Relaxed structures from a DFT study of these cases:
- a 2-atom In cluster on α-cristobalite SiO2(101) with 4.9 F per nm²
- a single In adatom on α-cristobalite SiO2(101) with 4.9 F per nm²
- a 3-atom In cluster on α-cristobalite SiO2(101) with 4.9 F per nm²
- a 4-atom In cluster on α-cristobalite SiO2(101) with 4.9 F per nm²
- a 5-atom In cluster on α-cristobalite SiO2(101) with 4.9 F per nm²
- a 6-atom In cluster on α-cristobalite SiO2(101) with 4.9 F per nm²

They can include metastable forms and reference structures, such as a clean host or a free molecule. Learned potentials proposed many of the starting structures, and made any amorphous part.

A slab (F8H8In3O56Si32, net moment 3 μB), relaxed in r2SCAN+rVV10 with the first 40 atoms held:
107
Lattice="12.8567 0 0 -2.0524 12.6918 0 0 0 26.7" pbc="T T F"
H 7.08 2.814 2
H 3.353 5.987 2
H -0.375 9.16 2
H 8.755 12.333 2
H 1.73 0.184 2.474
H 10.859 3.357 2.474
H 7.132 6.53 2.474
H 3.405 9.703 2.474
O 5.86 1.102 3.332
O 2.133 4.275 3.332
O 11.262 7.448 3.332
O 7.535 10.621 3.332
Si 6.589 2.542 3.355
Si 2.862 5.715 3.355
Si -0.866 8.888 3.355
Si 8.264 12.061 3.355
Si 2.254 0.294 3.843
O 9.267 0.518 3.774
Si 11.383 3.467 3.843
O 5.539 3.691 3.774
Si 7.656 6.64 3.843
O 1.812 6.864 3.774
Si 3.929 9.813 3.843
O 10.941 10.037 3.774
O 0 2.816 3.898
O 9.129 5.989 3.898
O 5.402 9.162 3.898
O 1.675 12.335 3.898
Si 5.232 0.017 4.345
O 2.383 1.84 4.29
Si 1.505 3.19 4.345
O 11.512 5.013 4.29
Si 10.634 6.363 4.345
O 7.785 8.186 4.29
Si 6.907 9.536 4.345
O 4.058 11.359 4.29
O 7.806 2.578 4.414
O 4.078 5.75 4.414
O 0.351 8.923 4.414
O 9.48 12.096 4.414
Si 9.104 1.719 4.845
Si 5.376 4.891 4.846
Si 1.649 8.064 4.845
Si 10.778 11.237 4.846
O 10.408 2.674 4.867
O 6.68 5.846 4.866
O 2.953 9.02 4.866
O -0.775 12.193 4.866
O 5.263 0.65 5.832
O 1.535 3.819 5.834
O 10.662 6.993 5.833
O 6.941 10.167 5.832
O 8.905 1.128 6.332
O 5.174 4.297 6.332
O 1.45 7.469 6.33
O 10.577 10.646 6.332
Si 4.712 0.376 7.323
O 0.25 2.108 7.328
Si 0.987 3.547 7.325
O 9.377 5.281 7.329
Si 10.112 6.721 7.326
O 5.651 8.454 7.321
Si 6.39 9.89 7.323
O 1.919 11.633 7.319
O 3.667 1.534 7.734
O -0.059 4.703 7.736
O 9.062 7.873 7.737
O 5.34 11.046 7.729
Si 9.516 1.28 7.822
Si 5.79 4.45 7.82
Si 2.067 7.625 7.817
Si -1.662 10.79 7.821
O 10.989 0.625 7.891
O 7.26 3.787 7.882
O 3.536 6.962 7.882
O -0.189 10.134 7.877
O 9.661 2.832 8.246
O 5.939 6.004 8.234
O 2.215 9.18 8.228
O -1.521 12.345 8.24
Si 12.499 0.987 8.311
Si 8.763 4.165 8.313
Si 5.043 7.336 8.307
Si 1.316 10.511 8.304
O 5.927 0.415 8.383
O 2.204 3.592 8.384
O 11.333 6.764 8.381
O 7.605 9.934 8.382
O 8.533 0.498 8.828
Si 3.506 2.739 8.797
O 4.81 3.679 8.837
Si -0.22 5.915 8.793
O 1.084 6.855 8.832
Si 8.906 9.081 8.802
O 10.223 10.002 8.831
Si 5.175 12.251 8.791
F 12.543 1.56 9.78
F 8.788 4.729 9.782
F 5.075 7.899 9.774
F 1.348 11.07 9.773
F 3.291 2.151 10.233
F -0.425 5.333 10.233
F 8.69 8.482 10.233
F 4.968 11.655 10.226
In 8.362 12.164 11.675
In 10.62 2.862 12.299
In 8.632 0.998 13.348

A slab (F8H8In3O56Si32, net moment 1 μB), relaxed in r2SCAN+rVV10 with the first 40 atoms held:
107
Lattice="12.8567 0 0 -2.0524 12.6918 0 0 0 26.7" pbc="T T F"
H 7.08 2.814 2
H 3.353 5.987 2
H -0.375 9.16 2
H 8.755 12.333 2
H 1.73 0.184 2.474
H 10.859 3.357 2.474
H 7.132 6.53 2.474
H 3.405 9.703 2.474
O 5.86 1.102 3.332
O 2.133 4.275 3.332
O 11.262 7.448 3.332
O 7.535 10.621 3.332
Si 6.589 2.542 3.355
Si 2.862 5.715 3.355
Si -0.866 8.888 3.355
Si 8.264 12.061 3.355
Si 2.254 0.294 3.843
O 9.267 0.518 3.774
Si 11.383 3.467 3.843
O 5.539 3.691 3.774
Si 7.656 6.64 3.843
O 1.812 6.864 3.774
Si 3.929 9.813 3.843
O 10.941 10.037 3.774
O 0 2.816 3.898
O 9.129 5.989 3.898
O 5.402 9.162 3.898
O 1.675 12.335 3.898
Si 5.232 0.017 4.345
O 2.383 1.84 4.29
Si 1.505 3.19 4.345
O 11.512 5.013 4.29
Si 10.634 6.363 4.345
O 7.785 8.186 4.29
Si 6.907 9.536 4.345
O 4.058 11.359 4.29
O 7.806 2.578 4.414
O 4.078 5.75 4.414
O 0.351 8.923 4.414
O 9.48 12.096 4.414
Si 9.104 1.717 4.846
Si 5.376 4.891 4.846
Si 1.649 8.065 4.845
Si 10.777 11.24 4.847
O 10.403 2.678 4.866
O 6.68 5.848 4.868
O 2.954 9.02 4.868
O -0.768 12.185 4.864
O 5.267 0.651 5.832
O 1.55 3.827 5.828
O 10.663 6.992 5.837
O 6.946 10.166 5.833
O 8.895 1.115 6.328
O 5.18 4.298 6.335
O 1.453 7.476 6.335
O 10.568 10.642 6.329
Si 4.742 0.393 7.333
O 0.283 2.087 7.33
Si 0.991 3.523 7.314
O 9.368 5.306 7.349
Si 10.125 6.732 7.335
Si 6.417 9.908 7.332
O 5.668 8.477 7.356
O 1.97 11.641 7.367
O -0.05 4.696 7.72
O 5.376 11.073 7.738
O 11.045 0.609 7.821
Si 9.59 1.268 7.784
O 3.696 1.543 7.754
Si 5.802 4.456 7.819
Si 2.073 7.626 7.82
O 9.097 7.899 7.761
O -0.18 10.15 7.839
Si -1.649 10.84 7.802
O 7.268 3.787 7.887
O 3.549 6.977 7.88
O 9.687 2.832 8.197
O 5.952 6.012 8.229
Si 8.781 4.152 8.302
Si 5.055 7.343 8.316
O 2.209 9.178 8.251
Si 1.313 10.512 8.305
O -1.488 12.368 8.253
O 5.983 0.461 8.369
O 2.215 3.615 8.378
O 11.35 6.758 8.389
O 7.637 9.963 8.385
Si 12.515 1.059 8.481
O 8.601 0.523 8.847
Si 3.512 2.761 8.796
O 4.821 3.697 8.848
Si -0.203 5.899 8.778
O 1.1 6.841 8.837
Si 8.942 9.12 8.808
O 10.258 10.044 8.847
Si 5.226 12.292 8.779
F 8.816 4.664 9.793
F 5.076 7.878 9.796
F 1.299 11.054 9.789
F 3.289 2.185 10.241
F -0.404 5.294 10.219
F 5.013 11.726 10.232
F 8.73 8.55 10.256
In 12.349 1.889 11.092
F 9.041 12.148 11.085
In -1.646 11.711 11.544
In 9.532 0.934 11.727

A slab (F8H8In3O56Si32, net moment 3 μB), relaxed in PBEsol with the first 40 atoms held:
107
Lattice="12.8567 0 0 -2.0524 12.6918 0 0 0 26.7" pbc="T T F"
H 7.08 2.814 2
H 3.353 5.987 2
H -0.375 9.16 2
H 8.755 12.333 2
H 1.73 0.184 2.474
H 10.859 3.357 2.474
H 7.132 6.53 2.474
H 3.405 9.703 2.474
O 5.86 1.102 3.332
O 2.133 4.275 3.332
O 11.262 7.448 3.332
O 7.535 10.621 3.332
Si 6.589 2.542 3.355
Si 2.862 5.715 3.355
Si -0.866 8.888 3.355
Si 8.264 12.061 3.355
Si 2.254 0.294 3.843
O 9.267 0.518 3.774
Si 11.383 3.467 3.843
O 5.539 3.691 3.774
Si 7.656 6.64 3.843
O 1.812 6.864 3.774
Si 3.929 9.813 3.843
O 10.941 10.037 3.774
O 0 2.816 3.898
O 9.129 5.989 3.898
O 5.402 9.162 3.898
O 1.675 12.335 3.898
Si 5.232 0.017 4.345
O 2.383 1.84 4.29
Si 1.505 3.19 4.345
O 11.512 5.013 4.29
Si 10.634 6.363 4.345
O 7.785 8.186 4.29
Si 6.907 9.536 4.345
O 4.058 11.359 4.29
O 7.806 2.578 4.414
O 4.078 5.75 4.414
O 0.351 8.923 4.414
O 9.48 12.096 4.414
Si 9.107 1.718 4.858
O 10.414 2.676 4.882
Si 5.379 4.891 4.859
O 6.687 5.848 4.882
Si 1.652 8.064 4.857
O 2.959 9.022 4.882
Si 10.781 11.237 4.858
O -0.768 12.194 4.882
O 5.261 0.642 5.845
O 1.533 3.811 5.847
O 10.658 6.984 5.847
O 6.94 10.159 5.845
O 8.907 1.132 6.355
O 5.176 4.304 6.355
O 1.449 7.476 6.353
O 10.577 10.651 6.355
Si 4.705 0.38 7.344
Si 0.98 3.554 7.348
Si 10.106 6.73 7.349
Si 6.383 9.897 7.343
O 0.227 2.119 7.37
O 9.358 5.292 7.374
O 5.635 8.46 7.359
O 1.897 11.639 7.357
O 3.661 1.551 7.744
O -0.065 4.725 7.746
O 5.329 11.063 7.732
O 9.059 7.897 7.751
O 10.981 0.61 7.938
Si 9.511 1.286 7.857
O 7.253 3.78 7.934
Si 5.785 4.461 7.855
O 3.528 6.955 7.928
Si 2.061 7.636 7.851
O -0.2 10.124 7.928
Si -1.669 10.802 7.854
O 9.671 2.841 8.285
O 5.946 6.015 8.283
O 2.223 9.192 8.274
O -1.508 12.358 8.282
O 5.915 0.428 8.419
Si 12.489 0.994 8.366
O 2.192 3.608 8.421
Si 8.759 4.17 8.37
O 11.325 6.786 8.415
Si 5.035 7.345 8.362
O 7.593 9.956 8.419
Si 1.306 10.518 8.359
Si 3.498 2.745 8.829
Si -0.227 5.924 8.825
Si 8.897 9.094 8.837
Si 5.167 12.252 8.822
O 8.523 0.511 8.874
O 4.8 3.697 8.882
O 1.076 6.873 8.88
O 10.209 10.032 8.881
F 12.536 1.554 9.848
F 5.065 7.901 9.84
F 1.339 11.072 9.838
F 8.792 4.722 9.851
F 3.285 2.147 10.27
F -0.438 5.327 10.269
F 8.682 8.486 10.273
F 4.953 11.64 10.258
In 8.269 12.302 11.937
In 10.72 2.998 12.605
In 8.417 1.321 13.276

A slab (F8H8In3O56Si32, net moment 3 μB), relaxed in rev-vdW-DF2 with the first 40 atoms held:
107
Lattice="12.8567 0 0 -2.0524 12.6918 0 0 0 26.7" pbc="T T F"
H 7.08 2.814 2
H 3.353 5.987 2
H -0.375 9.16 2
H 8.755 12.333 2
H 1.73 0.184 2.474
H 10.859 3.357 2.474
H 7.132 6.53 2.474
H 3.405 9.703 2.474
O 5.86 1.102 3.332
O 2.133 4.275 3.332
O 11.262 7.448 3.332
O 7.535 10.621 3.332
Si 6.589 2.542 3.355
Si 2.862 5.715 3.355
Si -0.866 8.888 3.355
Si 8.264 12.061 3.355
Si 2.254 0.294 3.843
O 9.267 0.518 3.774
Si 11.383 3.467 3.843
O 5.539 3.691 3.774
Si 7.656 6.64 3.843
O 1.812 6.864 3.774
Si 3.929 9.813 3.843
O 10.941 10.037 3.774
O 0 2.816 3.898
O 9.129 5.989 3.898
O 5.402 9.162 3.898
O 1.675 12.335 3.898
Si 5.232 0.017 4.345
O 2.383 1.84 4.29
Si 1.505 3.19 4.345
O 11.512 5.013 4.29
Si 10.634 6.363 4.345
O 7.785 8.186 4.29
Si 6.907 9.536 4.345
O 4.058 11.359 4.29
O 7.806 2.578 4.414
O 4.078 5.75 4.414
O 0.351 8.923 4.414
O 9.48 12.096 4.414
Si 9.105 1.715 4.865
O 10.415 2.675 4.892
Si 5.378 4.888 4.865
O 6.688 5.847 4.892
Si 1.651 8.061 4.864
O 2.961 9.021 4.892
Si 10.779 11.234 4.865
O -0.767 12.193 4.892
O 5.261 0.653 5.845
O 1.536 3.824 5.846
O 10.661 6.996 5.846
O 6.941 10.17 5.844
O 8.896 1.114 6.359
O 5.165 4.287 6.358
O 1.439 7.458 6.356
O 10.566 10.63 6.356
Si 4.687 0.377 7.337
O 0.222 2.101 7.332
Si 0.963 3.549 7.339
O 9.351 5.273 7.339
Si 10.09 6.723 7.34
O 5.629 8.445 7.329
Si 6.367 9.894 7.337
O 1.89 11.623 7.327
O 3.627 1.54 7.739
O -0.098 4.712 7.74
O 9.027 7.882 7.741
O 5.299 11.053 7.73
O 10.981 0.579 7.933
Si 9.508 1.262 7.861
O 7.252 3.75 7.929
Si 5.782 4.436 7.859
O 3.528 6.926 7.926
Si 2.058 7.613 7.855
O -0.202 10.093 7.924
Si -1.673 10.778 7.857
Si 12.495 0.98 8.346
O 9.681 2.824 8.282
O 5.955 5.997 8.278
Si 5.04 7.33 8.346
O 2.231 9.175 8.27
Si 1.308 10.503 8.343
O -1.5 12.341 8.273
O 5.892 0.424 8.425
O 2.167 3.602 8.428
Si 8.763 4.154 8.353
O 11.299 6.777 8.425
O 7.57 9.949 8.427
Si 3.474 2.732 8.834
Si -0.25 5.91 8.829
Si 8.875 9.077 8.838
Si 5.144 12.243 8.829
O 8.512 0.493 8.881
O 4.786 3.676 8.886
O 1.063 6.854 8.882
O 10.194 10.012 8.883
F 12.55 1.565 9.824
F 8.799 4.737 9.829
F 5.077 7.912 9.821
F 1.345 11.081 9.819
F 3.257 2.121 10.275
F -0.46 5.302 10.274
F 8.659 8.456 10.274
F 4.924 11.617 10.263
In 8.3 12.204 11.988
In 10.719 3.05 12.615
In 8.37 1.32 13.185

A slab (F8H8In3O56Si32, net moment 3 μB), relaxed in PBEsol with the first 40 atoms held:
107
Lattice="12.8567 0 0 -2.0524 12.6918 0 0 0 26.7" pbc="T T F"
H 7.08 2.814 2
H 3.353 5.987 2
H -0.375 9.16 2
H 8.755 12.333 2
H 1.73 0.184 2.474
H 10.859 3.357 2.474
H 7.132 6.53 2.474
H 3.405 9.703 2.474
O 5.86 1.102 3.332
O 2.133 4.275 3.332
O 11.262 7.448 3.332
O 7.535 10.621 3.332
Si 6.589 2.542 3.355
Si 2.862 5.715 3.355
Si -0.866 8.888 3.355
Si 8.264 12.061 3.355
Si 2.254 0.294 3.843
O 9.267 0.518 3.774
Si 11.383 3.467 3.843
O 5.539 3.691 3.774
Si 7.656 6.64 3.843
O 1.812 6.864 3.774
Si 3.929 9.813 3.843
O 10.941 10.037 3.774
O 0 2.816 3.898
O 9.129 5.989 3.898
O 5.402 9.162 3.898
O 1.675 12.335 3.898
Si 5.232 0.017 4.345
O 2.383 1.84 4.29
Si 1.505 3.19 4.345
O 11.512 5.013 4.29
Si 10.634 6.363 4.345
O 7.785 8.186 4.29
Si 6.907 9.536 4.345
O 4.058 11.359 4.29
O 7.806 2.578 4.414
O 4.078 5.75 4.414
O 0.351 8.923 4.414
O 9.48 12.096 4.414
Si 9.107 1.718 4.859
O 10.414 2.676 4.882
Si 5.379 4.891 4.858
O 6.686 5.849 4.882
Si 1.652 8.064 4.858
O 2.959 9.021 4.882
Si 10.781 11.237 4.858
O -0.768 12.194 4.882
O 5.263 0.64 5.845
O 1.532 3.815 5.845
O 10.666 6.987 5.845
O 6.936 10.16 5.845
O 8.903 1.131 6.355
O 5.177 4.301 6.354
O 1.448 7.475 6.354
O 10.579 10.652 6.356
Si 4.719 0.38 7.349
Si 0.986 3.554 7.348
Si 10.12 6.722 7.346
Si 6.39 9.901 7.348
O 0.243 2.114 7.367
O 9.368 5.288 7.366
O 5.642 8.465 7.371
O 1.924 11.632 7.372
O 9.069 7.889 7.748
O 3.669 1.546 7.751
Si 5.794 4.458 7.85
O -0.064 4.717 7.756
Si -1.655 10.808 7.849
O 5.346 11.068 7.755
O 10.991 0.61 7.919
Si 9.521 1.287 7.852
O 7.262 3.777 7.92
O 3.537 6.949 7.916
Si 2.067 7.626 7.85
O -0.186 10.132 7.916
O 9.682 2.842 8.28
O 5.957 6.013 8.275
O 2.228 9.181 8.28
O -1.504 12.36 8.288
O 5.936 0.444 8.415
Si 12.493 0.999 8.367
O 2.207 3.612 8.412
Si 8.766 4.168 8.361
O 11.335 6.782 8.415
Si 5.04 7.339 8.361
O 7.612 9.956 8.411
Si 1.319 10.511 8.366
Si 3.507 2.747 8.828
Si -0.221 5.918 8.837
Si 8.911 9.09 8.822
Si 5.184 12.269 8.833
O 8.542 0.524 8.885
O 4.813 3.694 8.882
O 1.093 6.854 8.881
O 10.227 10.027 8.88
F 12.523 1.563 9.844
F 8.79 4.72 9.841
F 5.065 7.884 9.843
F 1.351 11.064 9.847
F 3.29 2.156 10.271
F -0.44 5.318 10.276
F 8.705 8.497 10.27
F 4.964 11.677 10.275
In -0.885 9.121 11.943
In 9.506 11.512 12.091
In -1.391 10.937 14.149

A slab (F8H8In3O56Si32, net moment 3 μB), relaxed in rev-vdW-DF2 with the first 40 atoms held:
107
Lattice="12.8567 0 0 -2.0524 12.6918 0 0 0 26.7" pbc="T T F"
H 7.08 2.814 2
H 3.353 5.987 2
H -0.375 9.16 2
H 8.755 12.333 2
H 1.73 0.184 2.474
H 10.859 3.357 2.474
H 7.132 6.53 2.474
H 3.405 9.703 2.474
O 5.86 1.102 3.332
O 2.133 4.275 3.332
O 11.262 7.448 3.332
O 7.535 10.621 3.332
Si 6.589 2.542 3.355
Si 2.862 5.715 3.355
Si -0.866 8.888 3.355
Si 8.264 12.061 3.355
Si 2.254 0.294 3.843
O 9.267 0.518 3.774
Si 11.383 3.467 3.843
O 5.539 3.691 3.774
Si 7.656 6.64 3.843
O 1.812 6.864 3.774
Si 3.929 9.813 3.843
O 10.941 10.037 3.774
O 0 2.816 3.898
O 9.129 5.989 3.898
O 5.402 9.162 3.898
O 1.675 12.335 3.898
Si 5.232 0.017 4.345
O 2.383 1.84 4.29
Si 1.505 3.19 4.345
O 11.512 5.013 4.29
Si 10.634 6.363 4.345
O 7.785 8.186 4.29
Si 6.907 9.536 4.345
O 4.058 11.359 4.29
O 7.806 2.578 4.414
O 4.078 5.75 4.414
O 0.351 8.923 4.414
O 9.48 12.096 4.414
Si 9.105 1.715 4.865
O 10.415 2.674 4.892
Si 5.377 4.888 4.865
O 6.688 5.848 4.892
Si 1.65 8.061 4.865
O 2.961 9.02 4.892
Si 10.78 11.234 4.864
O -0.766 12.193 4.892
O 5.264 0.653 5.845
O 1.536 3.828 5.844
O 10.669 6.997 5.845
O 6.936 10.173 5.844
O 8.892 1.113 6.358
O 5.165 4.284 6.357
O 1.436 7.459 6.357
O 10.566 10.633 6.358
Si 4.698 0.371 7.339
O 0.234 2.093 7.324
Si 0.967 3.545 7.338
O 9.36 5.265 7.33
Si 10.101 6.712 7.338
O 5.633 8.443 7.334
Si 6.368 9.893 7.338
O 1.912 11.611 7.33
O 3.632 1.527 7.746
O -0.098 4.701 7.746
O 9.036 7.871 7.738
O 5.307 11.05 7.749
O 10.986 0.577 7.921
Si 9.514 1.26 7.857
O 7.256 3.747 7.924
Si 5.785 4.432 7.856
O 3.531 6.919 7.92
Si 2.058 7.602 7.857
O -0.194 10.097 7.921
Si -1.664 10.783 7.853
Si 12.496 0.983 8.345
O 9.684 2.819 8.282
Si 8.767 4.15 8.346
O 5.957 5.992 8.279
Si 5.04 7.324 8.345
O 2.229 9.162 8.284
Si 1.318 10.497 8.346
O -1.5 12.34 8.288
O 5.905 0.429 8.425
O 2.175 3.597 8.423
O 11.305 6.769 8.427
O 7.58 9.947 8.419
Si 3.478 2.726 8.834
Si -0.248 5.898 8.839
Si 8.882 9.073 8.819
Si 5.155 12.25 8.838
O 8.523 0.497 8.886
O 4.794 3.668 8.884
O 1.072 6.832 8.884
O 10.204 10.007 8.88
F 12.535 1.58 9.815
F 8.801 4.735 9.82
F 5.073 7.901 9.822
F 1.355 11.085 9.82
F 3.263 2.122 10.277
F -0.466 5.283 10.278
F 8.676 8.468 10.268
F 4.937 11.645 10.281
In -0.874 9.081 11.974
In 9.363 11.608 12.1
In -1.345 11.114 14.091

A slab (F8H8In4O56Si32, net moment 2 μB), relaxed in r2SCAN+rVV10 with the first 40 atoms held:
108
Lattice="12.8567 0 0 -2.0524 12.6918 0 0 0 26.7" pbc="T T F"
H 7.08 2.814 2
H 3.353 5.987 2
H -0.375 9.16 2
H 8.755 12.333 2
H 1.73 0.184 2.474
H 10.859 3.357 2.474
H 7.132 6.53 2.474
H 3.405 9.703 2.474
O 5.86 1.102 3.332
O 2.133 4.275 3.332
O 11.262 7.448 3.332
O 7.535 10.621 3.332
Si 6.589 2.542 3.355
Si 2.862 5.715 3.355
Si -0.866 8.888 3.355
Si 8.264 12.061 3.355
Si 2.254 0.294 3.843
O 9.267 0.518 3.774
Si 11.383 3.467 3.843
O 5.539 3.691 3.774
Si 7.656 6.64 3.843
O 1.812 6.864 3.774
Si 3.929 9.813 3.843
O 10.941 10.037 3.774
O 0 2.816 3.898
O 9.129 5.989 3.898
O 5.402 9.162 3.898
O 1.675 12.335 3.898
Si 5.232 0.017 4.345
O 2.383 1.84 4.29
Si 1.505 3.19 4.345
O 11.512 5.013 4.29
Si 10.634 6.363 4.345
O 7.785 8.186 4.29
Si 6.907 9.536 4.345
O 4.058 11.359 4.29
O 7.806 2.578 4.414
O 4.078 5.75 4.414
O 0.351 8.923 4.414
O 9.48 12.096 4.414
Si 9.104 1.719 4.845
Si 5.377 4.892 4.845
Si 1.649 8.064 4.846
Si 10.778 11.237 4.846
O 10.408 2.674 4.867
O 6.68 5.847 4.866
O 2.953 9.02 4.866
O -0.774 12.192 4.867
O 5.263 0.644 5.834
O 1.532 3.818 5.834
O 10.677 7.01 5.825
O 6.932 10.16 5.836
O 8.899 1.128 6.331
O 5.18 4.299 6.332
O 1.448 7.469 6.332
O 10.574 10.645 6.332
O 9.37 5.273 7.248
Si 4.711 0.372 7.326
O 0.249 2.103 7.33
Si 0.982 3.543 7.325
Si 10.105 6.714 7.303
O 5.621 8.464 7.333
Si 6.375 9.895 7.328
O 1.917 11.629 7.329
O 3.662 1.53 7.728
O -0.069 4.696 7.737
O 9.052 7.861 7.721
O 5.34 11.06 7.737
Si 9.514 1.28 7.82
Si 5.788 4.457 7.823
Si 2.05 7.622 7.825
Si -1.672 10.79 7.823
O 10.984 0.619 7.884
O 7.262 3.802 7.898
O 3.518 6.957 7.905
O -0.199 10.134 7.885
O 9.665 2.839 8.226
O 5.928 6.011 8.237
O 2.2 9.176 8.239
O -1.53 12.342 8.249
Si 12.49 0.987 8.315
Si 8.78 4.178 8.271
Si 5.026 7.34 8.319
Si 1.307 10.51 8.313
O 5.924 0.42 8.389
O 2.198 3.592 8.384
O 11.304 6.74 8.383
O 7.595 9.922 8.385
O 8.537 0.506 8.834
Si 3.499 2.736 8.79
O 4.805 3.675 8.829
Si -0.24 5.903 8.796
O 1.056 6.854 8.833
Si 8.898 9.066 8.788
O 10.203 10.004 8.828
Si 5.177 12.263 8.807
F 8.879 4.812 9.714
F 12.516 1.554 9.781
F 5.067 7.894 9.791
F 1.335 11.07 9.781
F 3.288 2.142 10.225
F -0.451 5.318 10.235
F 8.694 8.467 10.223
F 4.963 11.658 10.234
In 6.373 2.764 11.869
In 9.234 2.694 12.295
In 6.294 5.619 12.502
In 9.145 5.565 12.99

A slab (F8H8In4O56Si32, net moment 4 μB), relaxed in r2SCAN+rVV10 with the first 40 atoms held:
108
Lattice="12.8567 0 0 -2.0524 12.6918 0 0 0 26.7" pbc="T T F"
H 7.08 2.814 2
H 3.353 5.987 2
H -0.375 9.16 2
H 8.755 12.333 2
H 1.73 0.184 2.474
H 10.859 3.357 2.474
H 7.132 6.53 2.474
H 3.405 9.703 2.474
O 5.86 1.102 3.332
O 2.133 4.275 3.332
O 11.262 7.448 3.332
O 7.535 10.621 3.332
Si 6.589 2.542 3.355
Si 2.862 5.715 3.355
Si -0.866 8.888 3.355
Si 8.264 12.061 3.355
Si 2.254 0.294 3.843
O 9.267 0.518 3.774
Si 11.383 3.467 3.843
O 5.539 3.691 3.774
Si 7.656 6.64 3.843
O 1.812 6.864 3.774
Si 3.929 9.813 3.843
O 10.941 10.037 3.774
O 0 2.816 3.898
O 9.129 5.989 3.898
O 5.402 9.162 3.898
O 1.675 12.335 3.898
Si 5.232 0.017 4.345
O 2.383 1.84 4.29
Si 1.505 3.19 4.345
O 11.512 5.013 4.29
Si 10.634 6.363 4.345
O 7.785 8.186 4.29
Si 6.907 9.536 4.345
O 4.058 11.359 4.29
O 7.806 2.578 4.414
O 4.078 5.75 4.414
O 0.351 8.923 4.414
O 9.48 12.096 4.414
Si 9.104 1.719 4.846
Si 5.376 4.892 4.846
Si 1.649 8.064 4.846
Si 10.778 11.237 4.846
O 10.408 2.673 4.866
O 6.68 5.846 4.866
O 2.953 9.019 4.866
O -0.774 12.192 4.866
O 5.265 0.644 5.834
O 1.53 3.819 5.833
O 10.674 7.009 5.826
O 6.934 10.161 5.835
O 8.9 1.129 6.333
O 5.176 4.3 6.333
O 1.447 7.47 6.332
O 10.574 10.644 6.332
Si 4.705 0.373 7.322
O 0.242 2.106 7.325
Si 0.976 3.546 7.323
O 9.366 5.278 7.254
Si 10.104 6.718 7.305
O 5.624 8.462 7.328
Si 6.377 9.892 7.325
O 1.91 11.63 7.321
O 3.659 1.535 7.721
O -0.072 4.7 7.732
O 9.052 7.867 7.722
O 5.34 11.06 7.728
Si 9.51 1.283 7.824
Si 5.781 4.457 7.826
Si 2.048 7.624 7.826
Si -1.676 10.792 7.824
O 10.98 0.624 7.893
O 7.255 3.803 7.896
O 3.517 6.961 7.902
O -0.203 10.137 7.89
O 9.656 2.841 8.234
O 5.923 6.011 8.241
O 2.196 9.178 8.239
O -1.535 12.345 8.245
Si 12.489 0.993 8.317
Si 8.771 4.18 8.271
Si 5.025 7.343 8.32
Si 1.305 10.514 8.312
O 5.915 0.414 8.39
O 2.193 3.593 8.38
O 11.303 6.744 8.382
O 7.592 9.924 8.386
O 8.524 0.512 8.835
Si 3.493 2.736 8.788
O 4.797 3.676 8.832
Si -0.242 5.904 8.796
O 1.054 6.855 8.832
Si 8.895 9.069 8.791
O 10.199 10.009 8.83
Si 5.172 12.26 8.796
F 8.855 4.818 9.714
F 12.526 1.56 9.781
F 5.065 7.908 9.785
F 1.341 11.081 9.777
F 3.274 2.13 10.218
F -0.453 5.316 10.232
F 8.689 8.467 10.223
F 4.963 11.654 10.227
In 5.933 4.05 12.319
In 8.353 2.106 12.414
In 5.501 1.04 12.564
In 8.783 5.135 12.665
